Relaxed structures from a DFT study of Zr on Hf's site next to interstitial H in HfO2 (P21/c)

They can include metastable forms, forms that only their symmetry keeps from distorting, and reference structures, such as a clean host or a free molecule. Many lattices were held, and may come from another functional. Learned potentials proposed many of the starting structures, and made any amorphous part.

A supercell with the defect (1 H, 47 Hf, 96 O and 1 Zr atoms, charge +1), relaxed in r2SCAN:
145
Lattice="-4.2489 10.3633 -5.2169 4.2489 10.3633 5.2169 11.0918 -5.1816 -5.2374" pbc="T T T"
Hf 7.664 5.31 -8.891
O 6.149 6.509 -7.947
O 6.655 3.849 -7.731
O 6.675 9.01 -7.738
O 8.468 0.859 -7.03
O 3.358 6.047 -7.025
O 8.452 6.032 -7.023
O 8.485 11.232 -7.047
Hf 5.095 10.139 -6.755
Hf 5.064 4.965 -6.739
Hf 7.299 2.369 -6.308
Hf 7.288 7.548 -6.293
Hf 2.19 7.562 -6.316
O 9.028 3.453 -6.064
O 9.041 -1.735 -6.049
O 3.904 3.455 -6.024
O -1.2 8.632 -6.036
O 3.915 8.639 -6.039
O 9.019 8.634 -6.042
O 10.842 6.435 -5.351
O 10.901 -3.945 -5.332
O 5.729 1.254 -5.333
O 10.847 1.257 -5.349
O 5.722 6.432 -5.33
O 0.616 6.451 -5.334
O 0.606 11.641 -5.326
O 5.728 11.615 -5.345
O 10.84 11.607 -5.348
O 6.223 3.922 -5.12
O 1.111 9.121 -5.118
O 6.223 9.103 -5.118
O 8.048 1.724 -4.425
O 2.931 6.913 -4.419
O 8.041 6.906 -4.411
O 2.92 12.098 -4.416
O 8.037 12.075 -4.435
Hf 9.754 -2.379 -4.15
Hf 9.768 2.812 -4.154
O -2.242 12.236 -4.247
Hf 9.742 13.148 -4.153
Hf 4.651 2.804 -4.134
Hf -0.464 7.995 -4.141
Hf 4.653 7.989 -4.138
Hf 9.765 7.989 -4.147
Hf -0.298 13.221 -4.132
Hf 4.656 13.17 -4.141
H -2.613 13.015 -3.779
Hf 6.872 0.214 -3.709
Hf 11.983 0.237 -3.717
Hf 1.757 5.413 -3.709
Hf 6.868 5.392 -3.703
Hf 11.985 5.395 -3.716
Hf 1.766 10.574 -3.695
Hf 6.863 10.574 -3.703
Hf 11.977 10.578 -3.716
Hf 6.868 15.756 -3.71
O -1.629 9.562 -3.465
O 8.599 -0.871 -3.434
O 3.471 4.315 -3.419
O 8.593 4.316 -3.437
O 3.478 9.498 -3.424
O 8.59 9.497 -3.43
O 3.493 14.691 -3.431
O 8.591 14.669 -3.423
O 5.304 1.331 -2.722
O 10.417 1.332 -2.742
O 0.183 6.524 -2.725
O 5.299 6.517 -2.727
O 10.419 6.516 -2.737
O 0.196 11.721 -2.722
O 5.296 11.697 -2.73
O 10.411 11.703 -2.731
O 5.304 16.883 -2.732
O 5.798 -1.332 -2.51
O 5.789 3.845 -2.51
O 10.906 3.846 -2.519
O 0.67 3.865 -2.518
O 0.662 9.037 -2.508
O 5.79 9.029 -2.504
O 10.907 9.03 -2.519
O 0.704 14.23 -2.513
O 5.797 14.207 -2.507
O 7.623 0.86 -1.814
O 7.611 6.045 -1.805
O 2.496 6.05 -1.808
O 12.737 6.053 -1.823
O 2.498 11.226 -1.802
O 7.613 11.236 -1.811
O 2.508 16.419 -1.8
O 2.486 0.855 -1.74
Hf 4.227 -0.218 -1.524
Hf -0.905 4.979 -1.526
Hf 4.223 4.981 -1.539
Hf 9.338 4.969 -1.538
Hf 4.223 10.15 -1.525
Hf 9.334 10.149 -1.537
Hf -0.899 10.161 -1.524
Hf -0.897 15.323 -1.521
Hf 4.232 15.334 -1.531
Zr 1.316 2.415 -1.155
Hf 6.461 2.371 -1.113
Hf 11.542 2.374 -1.108
Hf 1.322 7.564 -1.094
Hf 6.443 7.562 -1.098
Hf 11.552 7.555 -1.109
Hf 1.329 12.737 -1.081
Hf 6.433 12.736 -1.091
Hf 1.322 17.917 -1.085
O 3.076 3.45 -0.788
O 8.172 3.45 -0.83
O 13.265 3.457 -0.828
O 3.046 8.641 -0.814
O 8.163 8.647 -0.816
O 3.047 13.824 -0.822
O 4.874 6.447 -0.116
O 9.984 6.441 -0.126
O 4.867 11.621 -0.118
O 0.258 3.923 0.12
O 10.475 3.924 0.096
O 5.411 3.956 0.096
O 0.245 9.108 0.107
O 5.361 9.114 0.111
O 10.485 9.107 0.094
O 0.246 14.285 0.102
O 5.358 14.298 0.101
O 0.229 19.443 0.118
O 2.076 6.898 0.799
O 7.189 6.931 0.803
O 12.301 6.893 0.786
O 2.066 12.087 0.801
O 7.17 12.091 0.825
O 2.056 17.287 0.822
Hf 3.792 7.989 1.082
Hf 8.915 8 1.076
Hf 3.782 13.177 1.066
Hf 6.037 5.436 1.521
Hf 6.003 10.571 1.521
O 2.603 4.262 1.802
O 2.615 9.495 1.801
O 7.732 9.51 1.802
O 2.611 14.686 1.793
O 4.436 6.516 2.496
O 4.432 11.702 2.48
O 4.928 9.032 2.724
Hf 3.354 10.142 3.695
